Relaxed structures: P21/c La2Si2O7(011) on R-3c LaAlO3(10-14)

1 cell of La2Si2O7(011) on 2 of LaAlO3(10-14), with [100] along [1-210]; the film is strained by −1.4% and −4.2% in the plane and +2.6% along its normal. The learned potential PET-MAD placed the film on the substrate, for up to three pairs of terminations. DFT then relaxed up to 6 Å on each side of the interface, with the rest of the substrate held and the rest of the film rigid, and the same atoms of each slab alone.

The strained slab of P21/c La2Si2O7(011) alone (24 La, 84 O and 24 Si atoms), relaxed in r2SCAN+rVV10:
132
Lattice="5.3496 0 0 0 15.1165 0 0 0 35.84" pbc="T T F"
La 0.259 1.959 7.1
O 3.998 9.313 7.077
O 1.376 9.861 7.121
La 5.058 11.44 7.072
O 2.581 2.421 7.342
O 3.584 13.114 7.569
O 0.028 3.9 7.868
Si 2.695 9.591 8.012
La 0.132 7.687 8.247
O 1.506 0.464 8.505
O 1.07 12.556 8.518
O 4.234 0.824 8.56
Si 2.766 1.485 8.649
O 3.189 10.957 8.805
Si 2.671 12.553 8.789
O 4.118 5.91 9.006
O 2.355 8.388 9.002
Si 5.346 4.861 9.154
O 1.287 5.84 9.232
La 0.007 14.379 9.938
O 2.666 2.138 10.172
O 3.051 13.212 10.202
O 4.989 8.12 10.374
O 5.272 3.972 10.524
La 2.749 6.861 10.872
O 0.184 10.414 11.435
O 1.418 0.211 11.585
Si 2.636 1.278 11.56
O 3.99 0.398 11.811
Si 5.344 8.827 11.773
O 0.307 13.01 11.876
Si 0.002 4.545 12.029
O 1.372 5.326 12.438
O 4.142 5.594 12.376
O 1.334 8.242 12.473
Si 0.146 11.572 12.551
La 2.735 13.409 12.581
O 4.114 8.504 12.774
O 2.334 2.084 12.925
O 5.077 3.385 13.092
O 4.151 11.576 13.433
O 1.368 11.464 13.624
La 0.1 1.154 13.761
La 2.808 4.008 13.983
La 0.056 6.799 14.205
La 2.762 9.655 14.428
O 1.493 14.465 14.565
O 4.062 14.351 14.754
O 3.131 7.423 15.091
O 0.533 8.722 15.265
O 4.098 2.303 15.415
La 0.126 12.52 15.613
O 1.516 2.558 15.69
O 1.491 5.481 15.75
Si 2.71 14.381 15.662
O 4.088 5.235 15.829
Si 2.857 6.26 16.163
O 4.19 10.431 16.297
Si 2.864 2.023 16.422
O 2.464 13.015 16.451
Si 0.184 9.566 16.586
O 1.441 10.571 16.682
O 2.703 0.446 16.757
La 0.109 3.853 17.266
O 2.863 6.756 17.706
O 3.194 2.804 17.784
O 5.054 12.643 17.878
O 0.023 8.697 17.952
La 2.781 11.598 18.39
O 0.188 15.003 18.904
O 1.455 4.874 18.978
Si 2.708 5.884 19.072
O 0.431 2.436 19.203
Si 0.028 13.427 19.24
O 4.054 5.021 19.357
Si 0.033 9.192 19.494
O 4.153 10.22 19.828
O 1.4 9.968 19.909
Si 0.181 1.073 19.995
O 1.378 12.895 19.971
La 2.763 2.934 20.051
O 4.142 13.146 20.244
O 2.362 6.726 20.395
O 5.105 8.027 20.562
O 4.18 1.102 20.903
O 1.396 0.99 21.094
La 0.128 5.796 21.232
La 2.836 8.65 21.453
La 0.085 11.442 21.675
La 2.791 14.297 21.898
O 1.522 3.991 22.035
O 4.09 3.877 22.224
O 3.159 12.065 22.561
O 0.561 13.364 22.735
O 4.127 6.946 22.885
La 0.154 2.046 23.083
Si 2.739 3.907 23.132
O 1.544 7.2 23.16
O 1.519 10.124 23.22
O 4.116 9.877 23.3
Si 2.886 10.908 23.627
O 2.578 2.476 23.812
O 4.259 15.042 23.831
Si 2.886 6.649 23.881
O 1.487 0.117 24.072
Si 0.266 14.173 24.102
O 2.711 5.069 24.226
La 0.128 8.604 24.817
O 2.954 11.495 25.119
O 3.198 7.376 25.279
O 5.192 2.194 25.441
O 0.235 13.348 25.507
La 2.928 1.056 25.723
O 0.129 4.645 26.34
O 1.575 9.616 26.391
Si 2.841 10.616 26.491
Si 0.28 3.059 26.716
O 4.079 9.591 26.687
O 0.457 7.217 26.792
Si 0.262 13.978 27.045
O 1.853 2.812 27.104
O 4.287 14.915 27.145
O 1.672 14.743 27.236
La 2.748 7.77 27.423
Si 0.172 5.804 27.487
O 2.713 11.623 27.734
O 4.708 2.804 28.033
O 4.086 5.816 28.255
O 0.035 13.02 28.328
O 1.383 5.549 28.538
La 3.1 13.479 28.61
La 2.919 3.904 28.769

The interface (28 Al, 52 La, 168 O and 24 Si atoms), relaxed in r2SCAN+rVV10:
272
Lattice="5.3496 0 0 0 15.1165 0 0 0 56" pbc="T T F"
O 4.331 3.742 7.288
O 4.316 7.544 7.331
O 4.331 11.3 7.288
O 4.316 15.102 7.331
O 2.484 1.871 8.195
O 2.484 9.429 8.195
La 5.292 1.87 8.289
O 2.603 5.635 8.255
La 5.268 5.641 8.253
La 5.292 9.429 8.289
O 2.603 13.194 8.255
La 5.268 13.2 8.253
Al 2.841 3.738 8.378
Al 2.821 7.549 8.4
Al 2.841 11.296 8.378
Al 2.821 15.107 8.4
O 1.249 7.492 9.477
O 1.249 15.05 9.477
O 1.307 3.794 9.553
O 1.307 11.352 9.553
O 3.935 3.668 9.804
O 3.935 11.227 9.804
O 3.873 0.053 9.871
O 3.873 7.611 9.871
O 0.126 1.863 11.013
La 2.646 1.879 11.039
Al 5.344 3.751 10.994
La 2.647 5.626 10.992
O 5.26 5.645 10.975
Al 0.007 7.535 10.993
O 0.126 9.421 11.013
La 2.646 9.438 11.039
Al 5.344 11.309 10.994
La 2.647 13.185 10.992
O 5.26 13.204 10.975
Al 0.007 15.094 10.993
O 1.434 7.44 12.235
O 1.434 14.999 12.235
O 4.011 3.67 12.348
O 1.331 3.849 12.338
O 4.011 11.229 12.348
O 1.331 11.407 12.338
O 4.123 0.06 12.456
O 4.123 7.618 12.456
La 0 1.868 13.669
O 2.524 1.868 13.669
Al 2.675 3.758 13.669
La 0 5.647 13.669
O 2.825 5.647 13.669
Al 2.675 7.537 13.669
La 0 9.426 13.669
O 2.524 9.426 13.669
Al 2.675 11.316 13.669
La 0 13.205 13.669
O 2.825 13.205 13.669
Al 2.675 15.095 13.669
O 4.087 3.655 14.929
O 1.262 7.434 14.929
O 4.087 11.213 14.929
O 1.262 14.992 14.929
O 3.937 0.088 15.079
O 1.413 3.868 15.079
O 3.937 7.647 15.079
O 1.413 11.426 15.079
O 0.15 1.875 16.339
La 2.675 1.875 16.339
Al 0 3.765 16.339
La 2.675 5.654 16.339
O 5.199 5.654 16.339
Al 0 7.544 16.339
O 0.15 9.434 16.339
La 2.675 9.434 16.339
Al 0 11.323 16.339
La 2.675 13.213 16.339
O 5.199 13.213 16.339
Al 0 15.102 16.339
O 3.937 3.662 17.599
O 1.413 7.441 17.599
O 3.937 11.22 17.599
O 1.413 14.999 17.599
O 4.087 0.096 17.749
O 1.262 3.875 17.749
O 4.087 7.654 17.749
O 1.262 11.433 17.749
La 0 1.882 19.008
O 2.524 1.882 19.008
Al 2.675 3.772 19.008
La 0 5.662 19.008
O 2.825 5.662 19.008
Al 2.675 7.551 19.008
La 0 9.441 19.008
O 2.524 9.441 19.008
Al 2.675 11.33 19.008
La 0 13.22 19.008
O 2.825 13.22 19.008
Al 2.675 15.109 19.008
O 4.149 3.699 20.193
O 4.138 11.257 20.21
O 3.999 0.061 20.346
O 1.324 7.454 20.362
O 3.994 7.638 20.361
O 1.337 14.988 20.359
O 1.461 3.89 20.487
O 1.45 11.445 20.465
La 2.642 1.849 21.601
O 0.155 1.876 21.583
La 2.634 9.43 21.621
Al 5.339 0.021 21.727
Al 5.342 3.748 21.721
La 2.675 5.694 21.663
O 5.228 5.663 21.743
Al 5.335 7.56 21.728
O 0.149 9.456 21.655
Al 5.344 11.335 21.697
O 5.259 13.231 21.731
La 2.678 13.254 21.655
O 3.795 3.618 22.718
O 3.806 11.246 22.757
O 3.926 0.1 22.905
O 3.957 7.76 22.935
O 1.246 7.509 23.21
O 1.171 11.38 23.248
O 1.279 15.112 23.209
O 1.121 3.768 23.314
Al 2.758 3.772 24.12
O 2.741 5.666 24.189
Al 2.762 11.278 24.212
Al 2.819 0.051 24.277
Al 2.79 7.572 24.261
La 5.241 9.448 24.511
O 2.416 9.453 24.461
La 0.062 13.207 24.524
O 2.542 13.22 24.492
O 2.471 1.893 24.633
La 5.281 5.68 24.613
La 0.015 1.829 24.848
O 4.106 3.741 25.339
O 4.206 11.345 25.285
O 4.155 15.051 25.496
O 4.065 7.602 25.573
O 1.194 5.258 26.627
O 0.534 12.85 27.092
La 3.21 13.123 27.064
O 0.673 2.121 27.25
La 2.777 3.385 27.254
O 4.096 5.259 27.737
O 3.07 11.167 27.921
Si 0.328 5.358 28.037
La 3.075 7.425 28.133
O 1.865 14.576 28.372
Si 0.547 13.674 28.529
O 4.503 14.454 28.546
O 0.696 6.731 28.746
Si 0.245 2.479 28.811
O 3.984 2.459 28.897
O 0.834 4.049 28.908
O 4.39 9.119 29.042
O 1.86 9.215 29.194
Si 3.159 10.183 29.163
La 3.14 0.494 30.042
O 0.656 12.944 30.045
O 0.906 1.713 30.052
O 3.126 6.951 30.389
O 3.292 11.051 30.539
La 0.53 8.093 30.824
O 3.407 4.551 31.417
Si 0.519 13.656 31.523
O 4.652 14.718 31.591
Si 3.26 6.147 31.77
O 3.535 1.933 31.892
O 1.851 14.552 31.853
Si 3.233 10.402 32.008
O 2.004 9.366 32.306
O 4.602 9.618 32.415
Si 3.376 3.39 32.53
La 0.616 1.536 32.557
O 4.59 6.666 32.551
O 1.994 6.44 32.75
O 0.215 12.86 32.901
O 2.957 11.559 33.068
O 2.032 3.368 33.409
O 4.598 3.48 33.6
La 3.33 13.79 33.738
La 0.688 10.936 33.959
La 3.287 8.145 34.181
La 0.643 5.289 34.404
O 4.724 0.479 34.541
O 1.942 0.593 34.73
O 1.011 7.521 35.067
O 3.763 6.223 35.241
O 1.979 12.641 35.391
Si 0.591 0.563 35.638
La 3.356 2.424 35.589
O 4.721 9.463 35.726
O 4.746 12.386 35.666
O 1.968 9.709 35.806
Si 0.738 8.684 36.139
O 2.07 4.513 36.273
O 0.345 1.929 36.427
Si 0.745 12.921 36.398
Si 3.415 5.378 36.562
O 4.671 4.373 36.658
O 0.584 14.498 36.733
La 3.339 11.091 37.242
O 0.744 8.188 37.682
O 1.075 12.14 37.76
O 2.935 2.301 37.854
O 3.254 6.247 37.928
La 0.662 3.347 38.367
O 3.418 15.057 38.88
Si 0.589 9.06 39.048
O 4.685 10.07 38.954
Si 3.258 1.517 39.216
O 3.662 12.508 39.18
O 1.935 9.923 39.333
Si 3.263 5.752 39.47
O 2.034 4.724 39.804
O 4.609 2.049 39.947
O 4.631 4.976 39.885
La 0.644 12.01 40.028
Si 3.411 13.872 39.972
O 2.023 1.798 40.22
O 0.243 8.218 40.371
O 2.986 6.917 40.538
O 2.061 13.842 40.879
O 4.627 13.954 41.07
La 3.358 9.148 41.208
La 0.717 6.294 41.429
La 3.315 3.502 41.651
La 0.671 0.647 41.874
O 4.752 10.953 42.011
O 1.971 11.067 42.2
O 1.04 2.879 42.538
O 3.791 1.58 42.711
O 2.007 7.999 42.861
O 4.774 7.744 43.136
Si 0.62 11.037 43.109
La 3.385 12.898 43.059
O 4.75 4.82 43.196
O 1.997 5.067 43.276
Si 0.767 4.036 43.603
O 0.459 12.468 43.789
O 2.14 15.019 43.807
Si 0.766 8.295 43.857
O 4.717 14.827 44.048
Si 3.496 0.771 44.078
O 0.592 9.875 44.203
La 3.358 6.34 44.793
O 0.834 3.449 45.096
O 1.079 7.568 45.255
O 3.072 12.75 45.417
O 3.466 1.596 45.483
La 0.808 13.888 45.699
O 3.359 10.299 46.316
O 4.805 5.328 46.367
Si 0.722 4.328 46.467
O 1.959 5.353 46.663
Si 3.511 11.885 46.692
O 3.687 7.727 46.769
Si 3.492 0.966 47.021
O 2.168 0.029 47.121
O 5.083 12.132 47.08
O 4.902 0.201 47.212
La 0.629 7.174 47.399
Si 3.402 9.14 47.463
O 0.594 3.321 47.71
O 2.589 12.14 48.009
O 1.967 9.128 48.231
O 3.266 1.924 48.304
O 4.613 9.395 48.514
La 0.981 1.465 48.586
La 0.8 11.04 48.745

The interface (28 Al, 52 La, 168 O and 24 Si atoms), relaxed in r2SCAN+rVV10:
272
Lattice="5.3496 0 0 0 15.1165 0 0 0 56" pbc="T T F"
O 3.652 3.746 7.261
O 1.693 7.523 7.259
O 3.652 11.305 7.261
O 1.693 15.081 7.259
O 0.055 1.879 8.222
La 2.665 1.887 8.226
La 2.684 5.663 8.226
O 5.296 5.656 8.224
O 0.055 9.438 8.222
La 2.665 9.445 8.226
La 2.684 13.222 8.226
O 5.296 13.215 8.224
Al 5.129 3.759 8.346
Al 0.22 7.539 8.345
Al 5.129 11.318 8.346
Al 0.22 15.097 8.345
O 3.93 0.034 9.403
O 1.417 3.813 9.409
O 3.93 7.592 9.403
O 1.417 11.371 9.409
O 4.14 3.696 9.835
O 1.208 7.476 9.834
O 4.14 11.254 9.835
O 1.208 15.035 9.834
La 0.002 1.863 10.974
O 2.571 1.865 10.952
Al 2.689 3.753 10.958
O 2.78 5.645 10.95
La 5.347 5.641 10.975
Al 2.66 7.532 10.957
La 0.002 9.421 10.974
O 2.571 9.423 10.952
Al 2.689 11.311 10.958
O 2.78 13.204 10.95
La 5.347 13.2 10.975
Al 2.66 15.09 10.957
O 4.055 0.058 12.247
O 1.296 3.838 12.25
O 4.055 7.617 12.247
O 1.296 11.396 12.25
O 3.959 3.661 12.358
O 1.392 7.439 12.359
O 3.959 11.219 12.358
O 1.392 14.997 12.359
O 0.15 1.861 13.633
La 2.675 1.861 13.633
Al 0 3.75 13.633
La 2.675 5.64 13.633
O 5.199 5.64 13.633
Al 0 7.529 13.633
O 0.15 9.419 13.633
La 2.675 9.419 13.633
Al 0 11.309 13.633
La 2.675 13.198 13.633
O 5.199 13.198 13.633
Al 0 15.088 13.633
O 3.937 3.647 14.892
O 1.413 7.427 14.892
O 3.937 11.206 14.892
O 1.413 14.985 14.892
O 4.087 0.081 15.042
O 1.262 3.861 15.042
O 4.087 7.64 15.042
O 1.262 11.419 15.042
La 0 1.868 16.302
O 2.524 1.868 16.302
Al 2.675 3.758 16.302
La 0 5.647 16.302
O 2.825 5.647 16.302
Al 2.675 7.537 16.302
La 0 9.426 16.302
O 2.524 9.426 16.302
Al 2.675 11.316 16.302
La 0 13.205 16.302
O 2.825 13.205 16.302
Al 2.675 15.095 16.302
O 4.087 3.655 17.562
O 1.262 7.434 17.562
O 4.087 11.213 17.562
O 1.262 14.992 17.562
O 3.937 0.088 17.712
O 1.413 3.868 17.712
O 3.937 7.647 17.712
O 1.413 11.426 17.712
O 0.15 1.875 18.972
La 2.675 1.875 18.972
Al 0 3.765 18.972
La 2.675 5.654 18.972
O 5.199 5.654 18.972
Al 0 7.544 18.972
O 0.15 9.434 18.972
La 2.675 9.434 18.972
Al 0 11.323 18.972
La 2.675 13.213 18.972
O 5.199 13.213 18.972
Al 0 15.102 18.972
O 1.416 3.876 20.223
O 3.947 7.598 20.237
O 1.397 11.441 20.247
O 3.961 0.032 20.26
O 4.077 3.704 20.39
O 1.275 7.451 20.39
O 4.068 11.27 20.394
O 1.286 14.998 20.393
La 5.344 1.843 21.619
O 2.592 1.865 21.584
La 5.335 5.652 21.582
La 0.003 9.442 21.611
O 2.582 9.424 21.568
La 5.347 13.191 21.637
Al 2.703 0 21.676
Al 2.644 3.752 21.674
O 2.743 5.664 21.726
Al 2.702 7.561 21.681
Al 2.643 11.287 21.683
O 2.741 13.201 21.755
O 1.136 3.736 22.698
O 4.19 7.651 22.745
O 4.143 0.053 22.808
O 1.166 11.268 22.761
O 1.457 0.04 23.303
O 3.807 3.719 23.258
O 1.504 7.556 23.324
O 3.895 11.198 23.295
Al 0.121 3.758 24.106
O 5.301 5.629 24.231
Al 5.193 7.513 24.172
O 0.005 13.193 24.246
Al 0.206 11.331 24.261
Al 5.175 15.1 24.263
O 5.254 1.914 24.43
La 2.716 13.19 24.407
La 2.703 5.633 24.515
La 2.646 1.769 24.639
O 0.066 9.413 24.577
La 2.635 9.461 24.709
O 1.466 3.814 25.338
O 1.648 11.431 25.34
O 3.872 7.47 25.396
O 3.868 14.939 25.474
O 1.586 1.238 26.744
La 5.068 8.823 27.183
O 2.452 9.261 27.249
La 0.132 3.253 27.255
O 3.581 4.504 27.546
O 4.068 1.485 27.767
O 5.047 10.878 27.798
Si 2.51 1.345 28.112
La 5.237 14.495 28.165
O 1.098 5.013 28.37
O 3.687 7.45 28.579
O 0.991 7.734 28.686
Si 2.427 8.438 28.679
O 2.024 2.753 28.811
Si 2.523 4.364 28.769
O 2.084 0.11 29.002
O 3.86 12.803 29.04
Si 5.092 11.75 29.142
O 1.045 12.711 29.214
La 5.105 6.207 29.981
O 3.053 4.785 30.216
O 2.549 9.133 30.187
O 4.776 14.983 30.351
O 5.066 10.844 30.508
La 2.526 13.752 30.875
O 5.308 2.189 31.414
O 1.301 7.098 31.526
Si 2.478 8.21 31.543
Si 5.132 0.591 31.737
O 3.829 7.331 31.821
O 0.16 4.783 31.876
Si 5.154 11.434 32.012
O 1.176 12.217 32.429
O 3.944 12.478 32.365
O 1.127 0.029 32.456
Si 5.301 3.34 32.539
La 2.539 5.183 32.572
O 3.917 0.279 32.764
O 2.138 8.975 32.916
O 4.88 10.276 33.083
O 3.955 3.351 33.423
O 1.172 3.238 33.615
La 5.253 8.046 33.752
La 2.611 10.899 33.974
La 5.21 13.691 34.195
La 2.566 1.43 34.418
O 1.297 6.24 34.556
O 3.865 6.126 34.744
O 2.934 14.314 35.082
O 0.336 0.496 35.255
O 3.902 9.194 35.406
La 5.279 4.295 35.603
Si 2.514 6.156 35.653
O 1.319 9.449 35.68
O 1.295 12.373 35.74
O 3.891 12.126 35.82
Si 2.661 13.151 36.154
O 3.993 2.206 36.287
O 2.268 4.789 36.441
Si 2.668 8.914 36.412
Si 5.338 1.341 36.576
O 1.244 2.346 36.672
O 2.507 7.338 36.748
La 5.262 10.745 37.257
O 2.667 13.647 37.696
O 2.998 9.695 37.775
O 5.177 0.472 37.943
O 4.858 4.418 37.868
La 2.585 3.372 38.381
O 5.341 6.778 38.894
O 1.258 11.765 38.968
Si 2.512 12.775 39.062
Si 5.181 5.202 39.23
O 0.235 9.327 39.194
O 3.858 11.912 39.348
Si 5.186 0.966 39.485
O 3.957 1.995 39.818
O 1.204 1.743 39.899
O 1.182 4.67 39.961
Si 5.334 7.964 39.986
La 2.567 9.826 40.042
O 3.946 4.921 40.234
O 2.166 13.617 40.386
O 4.909 14.918 40.553
O 3.983 7.994 40.894
O 1.2 7.881 41.085
La 5.281 12.688 41.222
La 2.64 0.425 41.444
La 5.238 3.216 41.666
La 2.595 6.072 41.889
O 1.325 10.882 42.026
O 3.894 10.768 42.214
O 2.963 3.84 42.552
O 0.365 5.139 42.725
O 3.93 13.837 42.876
La 5.308 8.937 43.073
Si 2.542 10.798 43.123
O 1.323 1.898 43.211
O 1.348 14.091 43.15
O 3.92 1.652 43.29
Si 2.69 2.683 43.617
O 4.063 6.816 43.822
O 2.382 9.367 43.803
Si 2.689 13.54 43.872
Si 0.069 5.947 44.092
O 1.291 7.008 44.062
O 2.515 11.96 44.217
La 5.281 0.379 44.807
O 2.757 3.269 45.11
O 3.002 14.268 45.27
O 4.995 9.085 45.432
O 0.039 5.123 45.498
La 2.731 7.947 45.713
O 5.282 11.537 46.33
O 1.379 1.391 46.382
Si 2.645 2.39 46.482
O 3.882 1.366 46.678
Si 0.084 9.95 46.707
O 0.261 14.108 46.783
Si 0.065 5.753 47.035
O 4.09 6.69 47.136
O 1.656 9.703 47.094
O 1.476 6.518 47.227
La 2.552 14.661 47.413
Si 5.325 12.695 47.477
O 2.517 3.398 47.724
O 4.512 9.695 48.023
O 3.89 12.707 48.245
O 5.189 4.794 48.319
O 1.187 12.44 48.528
La 2.904 5.253 48.6
La 2.723 10.795 48.759
